Relaxed crystal structures

Na2PtBr6 (P-31m), relaxed in r2SCAN:
{"group": "P-31m", "cell": {"a": 6.823, "c": 6.326}, "sites": [["Na", "2d", "1/3", "2/3", 0.5], ["Pt", "1a", 0, 0, 0], ["Br", "6k", 0.3033, 0, 0.2197]]}

Na2PtI6 (R3), relaxed in r2SCAN+rVV10:
{"group": "R3", "cell": {"a": 7.568, "c": 19.04}, "sites": [["Na", "3a", 0, 0, 0.68], ["Na", "3a", 0, 0, 0.1933], ["Pt", "3a", 0, 0, -0.0172], ["I", "9b", 0.2591, -0.055, 0.0649], ["I", "9b", -0.2551, 0.0607, -0.0992]]}

K2PdCl6 (I4/mmm), relaxed in r2SCAN:
{"group": "I4/mmm", "cell": {"a": 7.727, "c": 7.597}, "sites": [["K", "4d", 0, 0.5, 0.25], ["Pd", "2a", 0, 0, 0], ["Cl", "8h", 0.2117, 0.2117, 0], ["Cl", "4e", 0, 0, 0.3453]]}

K2PtBr6 (R-3), relaxed in r2SCAN+rVV10:
{"group": "R-3", "cell": {"a": 7.277, "c": 17.448}, "sites": [["K", "6c", 0, 0, 0.2512], ["Pt", "3a", 0, 0, 0], ["Br", "18f", 0.1979, -0.1216, 0.0815]]}
